Relaxed structures: P-3m1 HfS2(0001) on Fm-3m Cs2ZrCl6(111)

4 cells of HfS2(0001) on 1 of Cs2ZrCl6(111), with [1-210] along [10-1]; the film is strained by +0.5% and +0.5% in the plane and −0.1% along its normal. The learned potential PET-MAD placed the film on the substrate, for up to three pairs of terminations. DFT then relaxed up to 6 Å on each side of the interface, with the rest of the substrate held and the rest of the film rigid, and the same atoms of each slab alone.

The interface (24 Cl, 8 Cs, 16 Hf, 32 S and 4 Zr atoms), relaxed in r2SCAN+rVV10:
84
Lattice="7.2954 0 0 -3.6477 6.318 0 0 0 57.6" pbc="T T F"
Cl 1.757 1.02 6.631
Cl 5.531 1.021 6.633
Cl 3.645 4.29 6.628
Cs 0.005 4.214 6.682
Zr -0.002 0.004 8.024
Cl -0.002 2.005 9.49
Cl -1.916 5.317 9.485
Cl 1.91 5.316 9.485
Cs 3.65 2.111 9.59
Cs 0 0 12.573
Cl 3.648 0.086 12.634
Cl 1.898 3.116 12.634
Cl 5.397 3.116 12.634
Zr 3.648 2.106 14.062
Cl 1.898 1.096 15.491
Cl 5.397 1.096 15.491
Cl 3.648 4.127 15.491
Cs 0 4.212 15.552
Cs 3.648 2.106 18.53
Cl 0 2.192 18.59
Cl -1.75 5.222 18.59
Cl 1.75 5.222 18.59
Zr 0 4.212 20.019
Cl -1.75 3.202 21.448
Cl 1.75 3.202 21.448
Cl 0 6.232 21.448
Cs 0 0 21.508
Cs -0.001 4.19 24.481
Cl 1.737 0.98 24.568
Cl 5.553 0.981 24.57
Cl 3.645 4.284 24.565
Zr 3.646 6.29 26.028
Cs 3.644 2.075 27.349
Cl -0.001 2.01 27.421
Cl -1.882 5.267 27.415
Cl 1.879 5.267 27.417
S 1.824 1.003 30.502
S 5.467 1.003 30.502
S -0.002 4.161 30.507
S 3.646 4.159 30.501
Hf 1.818 3.109 31.936
Hf 5.473 3.109 31.936
Hf -0.002 6.262 31.937
Hf 3.646 6.266 31.923
S -0.002 2.048 33.363
S 3.646 2.055 33.367
S -1.832 5.217 33.363
S 1.828 5.217 33.363
S 1.826 1.003 36.376
S 5.473 1.003 36.376
S 0.002 4.162 36.376
S 3.649 4.162 36.376
Hf 1.826 3.109 37.804
Hf 5.473 3.109 37.804
Hf 0.002 6.268 37.804
Hf 3.649 6.268 37.804
S 0.002 2.056 39.232
S 3.65 2.056 39.232
S -1.822 5.215 39.232
S 1.826 5.215 39.232
S 1.826 1.003 42.256
S 5.473 1.003 42.256
S 0.002 4.162 42.256
S 3.649 4.162 42.256
Hf 1.826 3.109 43.684
Hf 5.473 3.109 43.684
Hf 0.002 6.268 43.684
Hf 3.649 6.268 43.684
S 0.002 2.056 45.112
S 3.65 2.056 45.112
S -1.822 5.215 45.112
S 1.826 5.215 45.112
S 1.83 0.996 48.123
S 5.478 0.996 48.123
S 0.006 4.155 48.123
S 3.654 4.155 48.123
Hf 1.835 3.098 49.549
Hf 5.482 3.098 49.549
Hf 0.011 6.257 49.549
Hf 3.658 6.257 49.549
S 0.008 2.051 50.976
S 3.656 2.051 50.976
S -1.816 5.21 50.976
S 1.832 5.21 50.976

The strained slab of P-3m1 HfS2(0001) alone (16 Hf and 32 S atoms), relaxed in r2SCAN+rVV10:
48
Lattice="7.2954 0 0 -3.6477 6.318 0 0 0 33.6" pbc="T T F"
S 1.832 0.996 6.573
S 5.479 0.996 6.573
S 0.008 4.155 6.573
S 3.655 4.155 6.573
Hf 1.832 3.102 8
Hf 5.479 3.102 8
Hf 0.008 6.261 8
Hf 3.655 6.261 8
S 0.009 2.052 9.425
S 3.656 2.052 9.425
S -1.815 5.211 9.425
S 1.832 5.211 9.425
S 1.834 1.004 12.427
S 5.482 1.004 12.427
S 0.01 4.163 12.427
S 3.658 4.163 12.427
Hf 1.834 3.11 13.855
Hf 5.482 3.11 13.855
Hf 0.01 6.269 13.855
Hf 3.658 6.269 13.855
S 0.01 2.057 15.283
S 3.658 2.057 15.283
S -1.814 5.216 15.283
S 1.834 5.216 15.283
S 1.834 1.004 18.307
S 5.482 1.004 18.307
S 0.01 4.163 18.307
S 3.658 4.163 18.307
Hf 1.834 3.11 19.735
Hf 5.482 3.11 19.735
Hf 0.01 6.269 19.735
Hf 3.658 6.269 19.735
S 0.01 2.057 21.163
S 3.658 2.057 21.163
S -1.814 5.216 21.163
S 1.834 5.216 21.163
S 1.839 0.997 24.174
S 5.486 0.997 24.174
S 0.015 4.156 24.174
S 3.663 4.156 24.174
Hf 1.843 3.098 25.6
Hf 5.491 3.098 25.6
Hf 0.019 6.257 25.6
Hf 3.667 6.257 25.6
S 0.016 2.052 27.027
S 3.664 2.052 27.027
S -1.807 5.211 27.027
S 1.84 5.211 27.027
